Relaxed structures from a DFT study of the reaction N-H* + Zr(NEtMe)4 → N-Zr(NEtMe)3* + HNEtMe (first ligand exchange) on β-Si3N4(0001) with 6.0 NH2 and 6.0 NH per nm²

They can include metastable forms and reference structures, such as a clean host or a free molecule. Learned potentials proposed many of the starting structures, and made any amorphous part.

A molecule (C12H32N4Zr), relaxed in r2SCAN+rVV10:
49
C12H32N4Zr
Zr 0.259 -0.229 -0.012
C 1.254 2.92 -2.725
C 0.133 1.974 -2.3
N 0.592 0.68 -1.835
C 1.155 -0.15 -2.881
H 1.952 3.076 -1.9
H 1.815 2.523 -3.572
H 0.847 3.889 -3.022
H -0.564 1.841 -3.146
H -0.446 2.442 -1.498
H 1.33 -1.167 -2.509
H 0.474 -0.235 -3.743
H 2.118 0.221 -3.257
C -3.251 1.778 1.585
C -2.129 0.797 1.921
N -0.925 0.988 1.143
C -0.238 2.238 1.4
H -3.496 1.73 0.522
H -2.968 2.805 1.82
H -4.149 1.543 2.159
H -1.898 0.875 2.998
H -2.479 -0.226 1.753
H -0.784 3.119 1.034
H 0.739 2.25 0.892
H -0.038 2.389 2.473
C -2.456 -1.043 -1.564
C -1.849 -2.322 -1.01
N -0.645 -2.085 -0.236
C -0.109 -3.331 0.276
H -1.767 -0.541 -2.248
H -2.705 -0.343 -0.761
H -3.375 -1.259 -2.111
H -2.596 -2.835 -0.381
H -1.636 -3.014 -1.843
H 0.811 -3.156 0.835
H 0.124 -4.037 -0.537
H -0.825 -3.837 0.942
C 1.046 -0.949 3.123
C 2.31 -0.978 2.281
N 2.078 -0.637 0.892
C 3.319 -0.646 0.143
H 1.259 -1.275 4.141
H 0.279 -1.616 2.716
H 0.624 0.057 3.168
H 2.763 -1.983 2.341
H 3.054 -0.293 2.721
H 3.801 -1.636 0.167
H 4.045 0.075 0.548
H 3.147 -0.382 -0.903

A slab (C12H77N73Si45Zr), relaxed in r2SCAN+rVV10 with the first 60 atoms held:
208
Lattice="13.1581 0 0 -6.5791 11.3953 0 0 0 30" pbc="T T F"
H 10.907 0.976 6
H 6.859 1.361 6
H 1.971 1.461 6
H 4.328 4.775 6
H 0.28 5.159 6
H 8.55 5.26 6
H -2.251 8.573 6
H 6.859 8.958 6
H 1.971 9.058 6
H 4.546 1.866 6.36
H -0.657 2.727 6.36
H 9.269 3.005 6.359
H -2.033 5.664 6.36
H 5.922 6.525 6.36
H 2.689 6.803 6.359
H 4.546 9.463 6.36
H -0.657 10.323 6.36
H -3.89 10.602 6.359
N 8.772 0 7.197
Si 10.487 0.212 7.197
Si 7.731 1.379 7.197
Si 1.52 2.207 7.197
N -0.203 2.392 7.197
N 4.609 2.426 7.197
N 8.752 2.779 7.197
N 2.193 3.798 7.197
Si 3.908 4.011 7.197
Si 1.152 5.177 7.197
Si 8.099 6.006 7.197
N -1.97 6.225 7.197
N 6.376 6.191 7.197
N 2.173 6.577 7.197
N -4.386 7.597 7.197
Si -2.672 7.809 7.197
Si 7.731 8.975 7.197
Si 1.52 9.804 7.197
N -0.203 9.989 7.197
N 4.609 10.023 7.197
N -4.406 10.375 7.197
N 4.386 0 8.649
N 10.985 1.02 8.649
N 1.97 1.372 8.649
N 6.783 1.406 8.649
Si 5.059 1.591 8.649
Si -1.152 2.42 8.649
Si 9.251 3.586 8.649
N -2.193 3.799 8.649
N 4.406 4.818 8.649
N 0.203 5.205 8.649
N 8.549 5.171 8.649
Si -1.52 5.389 8.649
Si 5.427 6.218 8.649
Si 2.672 7.384 8.649
N 4.386 7.597 8.649
N -2.173 8.617 8.649
N 1.97 8.969 8.649
N 6.782 9.003 8.649
Si 5.059 9.188 8.649
Si -1.152 10.017 8.649
Si -3.908 11.183 8.649
N 8.775 0 10.121
Si 10.494 0.202 10.109
Si 7.738 1.385 10.099
Si 1.503 2.207 10.102
N -0.224 2.387 10.101
N 4.618 2.414 10.095
N 8.764 2.788 10.098
N 2.192 3.797 10.128
Si 3.913 3.998 10.101
Si 1.161 5.189 10.1
Si 8.087 6.01 10.098
N -1.96 6.21 10.096
N 6.361 6.189 10.093
N 2.182 6.59 10.094
N -4.384 7.598 10.122
Si -2.665 7.797 10.1
Si 7.74 8.988 10.1
Si 1.506 9.807 10.098
N -0.219 9.99 10.092
N 4.622 10.012 10.099
N -4.399 10.391 10.095
N 6.796 1.407 11.549
Si 9.25 3.606 11.55
N 8.543 5.183 11.55
N 1.953 8.974 11.548
N 4.384 0.005 11.648
N 10.984 0.996 11.579
N 1.95 1.38 11.557
Si 5.079 1.59 11.557
Si -1.164 2.398 11.569
N 4.406 4.804 11.554
N 0.22 5.216 11.557
Si -1.499 5.384 11.555
Si 5.413 6.207 11.551
Si 2.671 7.405 11.553
N 4.389 7.599 11.645
N -2.167 8.599 11.552
N 6.801 9.011 11.553
Si 5.084 9.184 11.56
Si -1.168 10.008 11.551
Si -3.913 11.202 11.556
N -2.188 3.797 11.658
N 4.58 2.462 12.94
N 8.723 2.739 12.925
N 6.418 6.21 12.933
N -2.008 6.253 12.937
N 2.175 6.537 12.937
N -0.166 10.012 12.932
N -4.408 10.325 12.936
Si 10.464 0.193 13.041
Si 7.718 1.361 13.017
Si 1.546 2.21 13.024
N -0.158 2.41 12.959
Si 3.902 4.03 13.022
Si 1.154 5.172 13.016
Si 8.111 6.015 13.005
Si -2.678 7.825 13.016
Si 7.726 8.96 13.018
Si 1.529 9.804 13.006
N 4.591 10.044 12.952
N 8.763 -0.001 13.144
N 2.194 3.803 13.184
N -4.378 7.593 13.163
H 4.174 1.829 13.629
H -0.484 3.104 13.631
H -2.374 5.616 13.641
H 2.918 6.515 13.634
H 6.084 6.894 13.612
H -3.653 10.282 13.62
H -0.505 10.687 13.616
H 4.255 9.412 13.676
H 9.188 3.063 13.761
N 6.77 1.282 14.446
N 2.144 1.377 14.412
N 4.33 4.935 14.432
N 0.156 5.136 14.432
N 8.618 5.176 14.441
N -2.25 8.72 14.428
N 6.768 8.845 14.437
N 2.071 9.011 14.435
H 11.974 1.093 14.512
H -0.471 5.922 14.546
H 1.842 0.424 14.555
N 10.981 0.869 14.586
H 5.304 5.153 14.577
H 1.718 8.085 14.629
H -1.277 8.929 14.591
H 6.102 2.005 14.665
H 8.045 4.394 14.728
H 10.541 1.761 14.8
H 6.176 9.594 14.774
H 8.759 5.792 15.231
H 7.279 8.456 15.218
H 1.981 9.62 15.24
H 7.26 0.926 15.255
H 2.115 1.907 15.272
H 3.887 4.625 15.286
H 0.683 4.976 15.281
H -2.724 8.455 15.279
H -0.274 3.039 15.872
H -0.039 10.205 15.964
H 4.973 7.994 16.104
H 0.077 1.353 16.225
H 3.584 9.018 16.334
H -1.796 4.697 16.385
H 9.739 4.055 16.59
C -0.268 2.289 16.675
C 4.535 8.732 16.793
H -5.197 10.874 16.756
N 5.394 9.888 16.972
C -2.534 4.396 17.132
C -0.117 10.237 17.052
H 7.188 1.541 17.2
N 8.684 0.004 17.278
Zr 10.785 0.201 17.271
N 11.597 2.111 17.292
H 7.032 8.611 17.262
H -0.726 11.103 17.316
H 0.501 2.592 17.408
H -0.652 9.344 17.384
H 8.825 2.097 17.462
H 1.788 9.352 17.497
C 8.132 1.283 17.701
H -2.808 5.277 17.72
H 4.316 8.211 17.742
C 6.581 9.515 17.713
C 1.264 10.292 17.705
C -5.533 10.613 17.763
C 11.16 3.281 18.026
H 0.644 0.115 18.239
H -4.664 10.293 18.341
H -1.164 3.676 18.63
H 10.388 2.981 18.743
H 6.314 9.219 18.743
H 7.944 1.317 18.786
H 1.121 10.324 18.799
N 11.016 0.14 19.342
H 3.342 9.76 19.279
H -0.712 1.632 19.65
C 3.841 10.397 20.02
C 11.883 0.893 20.219
H 4.628 9.769 20.473
H 8.627 0.011 20.699
H 12.609 0.235 20.726
H 11.339 1.431 21.01
C 2.828 10.76 21.106
H 2.357 9.86 21.509
H 3.303 11.286 21.935

A slab (C12H77N73Si45Zr), relaxed in r2SCAN+rVV10 with the first 60 atoms held:
208
Lattice="13.1581 0 0 -6.5791 11.3953 0 0 0 30" pbc="T T F"
H 10.907 0.976 6
H 6.859 1.361 6
H 1.971 1.461 6
H 4.328 4.775 6
H 0.28 5.159 6
H 8.55 5.26 6
H -2.251 8.573 6
H 6.859 8.958 6
H 1.971 9.058 6
H 4.546 1.866 6.36
H -0.657 2.727 6.36
H 9.269 3.005 6.359
H -2.033 5.664 6.36
H 5.922 6.525 6.36
H 2.689 6.803 6.359
H 4.546 9.463 6.36
H -0.657 10.323 6.36
H -3.89 10.602 6.359
N 8.772 0 7.197
Si 10.487 0.212 7.197
Si 7.731 1.379 7.197
Si 1.52 2.207 7.197
N -0.203 2.392 7.197
N 4.609 2.426 7.197
N 8.752 2.779 7.197
N 2.193 3.798 7.197
Si 3.908 4.011 7.197
Si 1.152 5.177 7.197
Si 8.099 6.006 7.197
N -1.97 6.225 7.197
N 6.376 6.191 7.197
N 2.173 6.577 7.197
N -4.386 7.597 7.197
Si -2.672 7.809 7.197
Si 7.731 8.975 7.197
Si 1.52 9.804 7.197
N -0.203 9.989 7.197
N 4.609 10.023 7.197
N -4.406 10.375 7.197
N 4.386 0 8.649
N 10.985 1.02 8.649
N 1.97 1.372 8.649
N 6.783 1.406 8.649
Si 5.059 1.591 8.649
Si -1.152 2.42 8.649
Si 9.251 3.586 8.649
N -2.193 3.799 8.649
N 4.406 4.818 8.649
N 0.203 5.205 8.649
N 8.549 5.171 8.649
Si -1.52 5.389 8.649
Si 5.427 6.218 8.649
Si 2.672 7.384 8.649
N 4.386 7.597 8.649
N -2.173 8.617 8.649
N 1.97 8.969 8.649
N 6.782 9.003 8.649
Si 5.059 9.188 8.649
Si -1.152 10.017 8.649
Si -3.908 11.183 8.649
N 8.772 -0.001 10.131
Si 10.493 0.2 10.101
Si 7.738 1.39 10.103
Si 1.506 2.208 10.102
N -0.219 2.392 10.094
N 4.618 2.414 10.095
N 8.76 2.792 10.095
N 2.193 3.799 10.131
Si 3.914 3.999 10.102
Si 1.159 5.189 10.102
Si 8.085 6.007 10.102
N -1.962 6.211 10.095
N 6.36 6.191 10.095
N 2.181 6.591 10.094
N -4.386 7.597 10.131
Si -2.665 7.797 10.101
Si 7.738 8.988 10.101
Si 1.506 9.804 10.102
N -0.219 9.989 10.094
N 4.617 10.009 10.095
N -4.398 10.389 10.094
N 4.386 0.002 11.648
N 10.991 1.001 11.553
N 1.953 1.377 11.556
N 6.796 1.422 11.558
Si 5.077 1.589 11.557
Si -1.163 2.407 11.556
Si 9.245 3.602 11.556
N 10.964 3.797 11.649
N 4.411 4.801 11.557
N 0.216 5.217 11.556
N 8.531 5.175 11.555
Si -1.504 5.384 11.556
Si 5.416 6.207 11.557
Si 2.667 7.4 11.555
N -2.167 8.599 11.555
N 1.951 8.973 11.557
N 6.794 9.018 11.555
Si 5.074 9.185 11.558
Si -1.164 10.007 11.555
Si -3.911 11.199 11.555
N 4.386 7.597 11.65
N -0.154 2.421 12.934
N 4.567 2.455 12.941
N 8.75 2.73 12.941
N -2.017 6.249 12.937
N 6.421 6.216 12.939
N 2.18 6.515 12.935
N -0.159 10.027 12.936
N 4.559 10.049 12.941
N -4.403 10.321 12.937
Si 10.476 0.229 13.018
Si 7.723 1.366 13.023
Si 1.539 2.208 13.02
Si 3.899 4.026 13.021
Si 1.144 5.158 13.019
Si 8.116 6.006 13.019
Si -2.683 7.821 13.015
Si 7.727 8.958 13.015
Si 1.536 9.809 13.02
N 8.772 0.003 13.187
N 2.194 3.797 13.186
N 8.772 7.595 13.179
H 4.159 1.821 13.627
H 9.511 2.685 13.618
H -0.499 3.09 13.622
H -2.434 5.616 13.619
H 2.942 6.461 13.612
H 6.082 6.893 13.622
H 4.133 9.42 13.622
H -3.646 10.276 13.619
H -0.496 10.716 13.609
N 10.923 1.147 14.408
N 6.727 1.287 14.433
N 2.097 1.375 14.429
N 4.334 4.932 14.43
N 0.143 5.094 14.429
N 8.683 5.18 14.427
N -2.241 8.726 14.419
N 6.724 8.891 14.421
N 2.081 8.956 14.417
H 1.794 7.986 14.461
H -1.258 8.93 14.533
H 6.062 9.643 14.545
H 1.786 0.424 14.564
H 11.902 1.339 14.56
H 6.071 2.037 14.598
H 8.373 4.23 14.575
H 5.315 5.131 14.57
H -0.52 5.846 14.558
H 10.451 0.891 15.262
H 7.208 1.016 15.28
H 2.037 1.911 15.283
H 3.895 4.613 15.283
H 0.649 4.899 15.282
H 8.642 5.72 15.28
H -2.654 8.403 15.284
H 7.217 8.684 15.279
H 1.881 9.422 15.296
H 8.923 2.459 16.125
H -0.546 10.257 16.071
H 0.238 7.916 16.168
H 4.511 8.965 16.153
H 3.614 10.453 16.399
H 10.282 3.489 16.576
H 5.343 10.441 16.714
C 4.429 9.838 16.817
H 2.575 7.414 16.888
C 9.437 2.921 16.972
C 0.526 8.034 17.226
C -0.377 10.246 17.157
H 1.475 6.101 17.335
H 8.747 3.626 17.44
H 10.72 1.276 17.515
C 1.725 7.148 17.519
N 0.766 9.431 17.53
H -0.235 11.286 17.464
H -1.305 9.882 17.627
H -0.345 7.678 17.807
H 6.902 9.169 17.917
C 9.907 1.859 17.963
H 4.994 7.561 18.118
N 4.128 9.468 18.184
N 8.869 0.941 18.394
H 7.137 2.193 18.39
H 2.038 7.233 18.565
Zr 2.305 10.277 18.64
C 5.012 8.472 18.743
H 10.347 2.369 18.839
C 6.459 8.939 18.889
C 7.77 1.605 19.07
H 7.069 8.164 19.356
H 6.513 9.84 19.504
H 7.118 0.87 19.558
H 4.621 8.187 19.726
H 8.129 2.287 19.859
H 0.219 8.474 20.063
N 1.826 9.721 20.58
H 4.386 10.665 20.745
H 9.882 0.659 20.912
C 0.75 8.824 20.949
C 3.665 11.151 21.41
H 1.124 7.943 21.494
H 0.017 9.317 21.606
C 2.52 10.212 21.755
H 10.779 0.061 22.31
H 2.913 9.36 22.335
H 1.814 10.729 22.427

A slab (C12H77N73Si45Zr), relaxed in r2SCAN+rVV10 with the first 60 atoms held:
208
Lattice="13.1581 0 0 -6.5791 11.3953 0 0 0 30" pbc="T T F"
H 10.907 0.976 6
H 6.859 1.361 6
H 1.971 1.461 6
H 4.328 4.775 6
H 0.28 5.159 6
H 8.55 5.26 6
H -2.251 8.573 6
H 6.859 8.958 6
H 1.971 9.058 6
H 4.546 1.866 6.36
H -0.657 2.727 6.36
H 9.269 3.005 6.359
H -2.033 5.664 6.36
H 5.922 6.525 6.36
H 2.689 6.803 6.359
H 4.546 9.463 6.36
H -0.657 10.323 6.36
H -3.89 10.602 6.359
N 8.772 0 7.197
Si 10.487 0.212 7.197
Si 7.731 1.379 7.197
Si 1.52 2.207 7.197
N -0.203 2.392 7.197
N 4.609 2.426 7.197
N 8.752 2.779 7.197
N 2.193 3.798 7.197
Si 3.908 4.011 7.197
Si 1.152 5.177 7.197
Si 8.099 6.006 7.197
N -1.97 6.225 7.197
N 6.376 6.191 7.197
N 2.173 6.577 7.197
N -4.386 7.597 7.197
Si -2.672 7.809 7.197
Si 7.731 8.975 7.197
Si 1.52 9.804 7.197
N -0.203 9.989 7.197
N 4.609 10.023 7.197
N -4.406 10.375 7.197
N 4.386 0 8.649
N 10.985 1.02 8.649
N 1.97 1.372 8.649
N 6.783 1.406 8.649
Si 5.059 1.591 8.649
Si -1.152 2.42 8.649
Si 9.251 3.586 8.649
N -2.193 3.799 8.649
N 4.406 4.818 8.649
N 0.203 5.205 8.649
N 8.549 5.171 8.649
Si -1.52 5.389 8.649
Si 5.427 6.218 8.649
Si 2.672 7.384 8.649
N 4.386 7.597 8.649
N -2.173 8.617 8.649
N 1.97 8.969 8.649
N 6.782 9.003 8.649
Si 5.059 9.188 8.649
Si -1.152 10.017 8.649
Si -3.908 11.183 8.649
N 8.772 -0.001 10.133
Si 10.493 0.2 10.104
Si 7.739 1.39 10.101
Si 1.505 2.208 10.102
N -0.219 2.39 10.095
N 4.616 2.413 10.091
N 8.762 2.791 10.093
N 2.193 3.799 10.132
Si 3.914 3.998 10.101
Si 1.16 5.19 10.101
Si 8.085 6.006 10.102
N -1.961 6.212 10.094
N 6.36 6.191 10.094
N 2.181 6.592 10.096
N -4.386 7.597 10.131
Si -2.665 7.797 10.102
Si 7.737 8.987 10.102
Si 1.506 9.803 10.106
N -0.219 9.988 10.094
N 4.616 10.009 10.096
N -4.401 10.389 10.094
Si 5.073 1.583 11.549
N 10.99 0.999 11.561
N 1.949 1.376 11.557
N 6.794 1.424 11.552
Si -1.162 2.405 11.558
Si 9.252 3.602 11.553
N -2.189 3.798 11.646
N 4.414 4.798 11.555
N 0.219 5.222 11.556
N 8.533 5.174 11.556
Si -1.501 5.385 11.555
Si 5.416 6.207 11.555
Si 2.666 7.401 11.559
N -2.167 8.598 11.556
N 1.945 8.972 11.566
N 6.793 9.018 11.557
Si 5.072 9.184 11.559
Si -1.166 10.006 11.554
Si -3.915 11.199 11.555
N -2.197 11.394 11.64
N 4.385 7.596 11.65
N -0.157 2.42 12.94
N 4.549 2.441 12.927
N 8.765 2.724 12.933
N -2.022 6.249 12.935
N 6.425 6.224 12.935
N 2.186 6.514 12.94
N -0.166 10.034 12.937
N 4.553 10.045 12.943
N -4.404 10.322 12.937
Si 10.471 0.225 13.026
Si 7.724 1.371 13.014
Si 1.537 2.207 13.022
Si 3.9 4.017 13.015
Si 1.147 5.157 13.019
Si 8.119 6.007 13.018
Si -2.682 7.824 13.018
Si 7.724 8.96 13.017
Si 1.527 9.807 13.032
N 8.765 0.003 13.19
N 2.196 3.796 13.19
N -4.386 7.597 13.184
H 4.132 1.808 13.609
H 9.521 2.674 13.615
H -0.497 3.099 13.62
H -2.444 5.615 13.614
H 2.947 6.46 13.616
H 6.087 6.902 13.616
H 4.139 9.415 13.63
H -3.649 10.28 13.621
H -0.508 10.718 13.611
N 10.917 1.125 14.433
N 6.713 1.345 14.413
N 2.099 1.374 14.429
N 4.378 4.904 14.417
N 0.128 5.091 14.41
N 8.675 5.175 14.429
N -2.239 8.723 14.426
N 6.724 8.888 14.427
N 2.053 8.962 14.442
H 6.042 2.097 14.494
H 5.363 5.116 14.506
H -0.544 5.837 14.522
H 1.783 7.989 14.503
H 1.782 0.426 14.572
H 11.898 1.33 14.56
H 8.369 4.22 14.553
H -1.261 8.937 14.557
H 6.057 9.635 14.562
H 10.494 0.794 15.289
H 7.22 1.214 15.277
H 2.052 1.915 15.282
H 3.996 4.56 15.286
H 0.597 4.881 15.279
H 8.584 5.705 15.285
H -2.667 8.401 15.283
H 7.229 8.683 15.278
H 1.854 9.431 15.32
H 4.052 7.235 15.906
H -0.373 10.695 15.956
H 8.622 0.074 16.307
H 2.369 5.462 16.278
H -2.006 5.349 16.378
H 3.758 9.572 16.551
H -0.522 7.261 16.679
H 5.415 9.105 16.914
C 4.008 7.473 16.98
C -0.392 10.398 17.013
H -0.992 9.488 17.087
C 4.373 8.93 17.184
C 2.425 5.727 17.345
H -0.683 4.829 17.43
C -1.545 5.496 17.357
C 1.821 11.317 17.382
H 6.959 1.569 17.492
H 4.769 6.832 17.462
C -1.136 6.956 17.545
N 2.704 7.139 17.526
H -2.052 7.575 17.494
N 0.941 10.174 17.549
H -0.945 11.178 17.556
H 8.633 2.029 17.785
H 3.214 5.101 17.795
H 1.479 5.455 17.817
H 2.779 11.089 17.857
C 7.892 1.245 17.956
H -2.27 5.192 18.114
H 4.248 9.23 18.23
Zr 1.329 8.348 18.49
N -0.396 7.247 18.761
H 7.721 1.168 19.032
H -1.202 5.758 20.045
C -1.075 6.846 19.973
H -2.078 7.297 20.049
H 0.328 10.717 20.033
H 3.793 7.394 20.052
N 2.168 8.691 20.35
H -0.496 7.16 20.843
C 3.411 8.092 20.798
H -0.461 9.417 20.931
H 4.187 8.853 20.982
C 0.3 10.199 20.993
C 1.661 9.62 21.345
H 2.38 10.445 21.495
H 3.274 7.542 21.741
H -0.02 10.913 21.754
H 1.593 9.106 22.318

A slab (C12H77N73Si45Zr), relaxed in r2SCAN+rVV10 with the first 60 atoms held:
208
Lattice="13.1581 0 0 -6.5791 11.3953 0 0 0 30" pbc="T T F"
H 10.907 0.976 6
H 6.859 1.361 6
H 1.971 1.461 6
H 4.328 4.775 6
H 0.28 5.159 6
H 8.55 5.26 6
H -2.251 8.573 6
H 6.859 8.958 6
H 1.971 9.058 6
H 4.546 1.866 6.36
H -0.657 2.727 6.36
H 9.268 3.005 6.359
H -2.033 5.664 6.36
H 5.922 6.525 6.36
H 2.69 6.803 6.359
H 4.546 9.463 6.36
H -0.657 10.323 6.36
H -3.89 10.602 6.359
N 8.772 0 7.197
Si 10.487 0.212 7.197
Si 7.731 1.378 7.197
Si 1.52 2.207 7.197
N -0.203 2.392 7.197
N 4.609 2.426 7.197
N 8.752 2.779 7.197
N 2.193 3.798 7.197
Si 3.908 4.011 7.197
Si 1.152 5.177 7.197
Si 8.099 6.006 7.197
N -1.97 6.225 7.197
N 6.376 6.19 7.197
N 2.173 6.577 7.197
N -4.386 7.597 7.197
Si -2.672 7.809 7.197
Si 7.731 8.975 7.197
Si 1.52 9.804 7.197
N -0.203 9.989 7.197
N 4.609 10.023 7.197
N -4.406 10.375 7.197
N 4.386 0 8.649
N 10.985 1.02 8.649
N 1.97 1.372 8.649
N 6.782 1.406 8.649
Si 5.059 1.591 8.649
Si -1.152 2.42 8.649
Si 9.251 3.586 8.649
N -2.193 3.798 8.649
N 4.406 4.818 8.649
N 0.203 5.205 8.649
N 8.549 5.171 8.649
Si -1.52 5.39 8.649
Si 5.427 6.218 8.649
Si 2.672 7.384 8.649
N 4.386 7.597 8.649
N -2.173 8.617 8.649
N 1.97 8.969 8.649
N 6.782 9.003 8.649
Si 5.059 9.188 8.649
Si -1.152 10.017 8.649
Si -3.908 11.183 8.649
N 8.771 0 10.132
Si 10.493 0.199 10.101
Si 7.738 1.391 10.103
Si 1.506 2.208 10.102
N -0.219 2.391 10.094
N 4.618 2.413 10.095
N 8.76 2.792 10.094
N 2.193 3.799 10.133
Si 3.914 3.998 10.102
Si 1.159 5.189 10.103
Si 8.084 6.007 10.102
N -1.963 6.212 10.095
N 6.359 6.191 10.095
N 2.179 6.591 10.096
N -4.386 7.597 10.132
Si -2.665 7.798 10.102
Si 7.738 8.988 10.102
Si 1.505 9.805 10.103
N -0.22 9.989 10.095
N 4.616 10.009 10.094
N -4.398 10.389 10.096
N 10.991 0.999 11.553
N 1.954 1.377 11.557
N 6.798 1.424 11.559
Si 5.078 1.589 11.558
Si -1.164 2.405 11.555
Si 9.246 3.601 11.555
N -2.193 3.796 11.647
N 4.409 4.803 11.557
N 0.214 5.218 11.557
N 8.53 5.175 11.556
Si -1.505 5.383 11.555
Si 5.413 6.208 11.556
Si 2.663 7.402 11.558
N 4.383 7.597 11.649
N -2.167 8.599 11.558
N 1.948 8.975 11.559
N 6.794 9.018 11.556
Si 5.073 9.184 11.555
Si -1.162 10.005 11.557
Si -3.909 11.199 11.556
N 4.388 0.001 11.651
N -0.153 2.425 12.933
N 4.557 2.456 12.936
N 8.759 2.726 12.938
N -2.021 6.246 12.937
N 6.418 6.223 12.938
N 2.17 6.522 12.938
N -0.158 10.019 12.941
N 4.56 10.047 12.937
N -4.401 10.322 12.939
Si 10.475 0.225 13.019
Si 7.724 1.366 13.027
Si 1.54 2.21 13.019
Si 3.895 4.029 13.02
Si 1.141 5.16 13.021
Si 8.112 6.01 13.016
Si -2.683 7.82 13.018
Si 7.725 8.962 13.018
Si 1.537 9.807 13.027
N 8.771 0.001 13.191
N 2.192 3.8 13.19
N 8.77 7.597 13.184
H 4.151 1.823 13.623
H 9.525 2.673 13.609
H -0.496 3.101 13.614
H -2.435 5.614 13.621
H 2.924 6.484 13.623
H 6.079 6.901 13.619
H 4.135 9.413 13.613
H -3.645 10.277 13.621
H -0.496 10.706 13.615
N 10.935 1.131 14.402
N 6.724 1.319 14.423
N 2.093 1.378 14.432
N 4.336 4.93 14.43
N 0.137 5.091 14.432
N 8.663 5.17 14.427
N -2.233 8.715 14.427
N 6.722 8.899 14.425
N 2.096 8.967 14.423
H 11.911 1.353 14.533
H 8.349 4.214 14.522
H -1.248 8.912 14.542
H 6.053 9.647 14.542
H 1.779 0.426 14.563
H 6.052 2.061 14.554
H 5.317 5.129 14.566
H -0.521 5.847 14.564
H 1.785 8.018 14.566
H 7.137 1.006 15.295
H 10.447 0.967 15.273
H 2.021 1.914 15.285
H 3.902 4.603 15.282
H 0.64 4.886 15.284
H 8.534 5.688 15.286
H -2.645 8.379 15.286
H 7.217 8.707 15.285
H 2.141 9.492 15.288
H 4.265 8.864 16.005
H -0.957 10.661 15.962
H 10.789 3.1 16.114
H 9.057 2.969 16.277
H 4.584 10.57 16.303
H 0.324 9.602 16.569
C 4.354 9.621 16.794
H 5.26 1.338 16.852
C 9.987 2.963 16.853
C -0.372 10.394 16.851
H 12.191 1.379 17.127
H 7.106 2.943 17.119
H 2.497 7.74 17.231
H 9.928 5.079 17.269
N 6.91 0.158 17.373
H 5.217 9.341 17.42
N 10.119 1.66 17.489
N 3.13 9.707 17.579
H -1.08 9.982 17.591
C 5.954 1.207 17.698
C 9.997 4.14 17.823
C 11.469 1.398 17.958
C 6.62 2.536 18.008
Zr 8.858 0.144 18.098
C 2.788 8.385 18.078
H 11.531 0.413 18.445
H 5.885 3.266 18.354
H -2.237 4.173 18.404
H 9.16 4.083 18.522
H 3.685 7.913 18.513
H 5.328 0.893 18.552
H 11.819 2.135 18.693
H 0.773 8.856 18.74
H 7.369 2.435 18.802
C 1.687 8.395 19.122
H 1.436 7.375 19.42
H 2.001 8.944 20.011
N 8.606 0.335 20.148
H 0.162 10.814 20.112
H 10.538 1.074 20.511
H 6.361 1.8 20.848
C 0.826 11.293 20.84
C 9.605 0.878 21.045
C 6.632 1.008 21.549
H 9.299 1.828 21.505
H 1.081 10.515 21.582
H 9.836 0.177 21.862
H 5.715 0.608 21.986
H 7.213 1.454 22.357
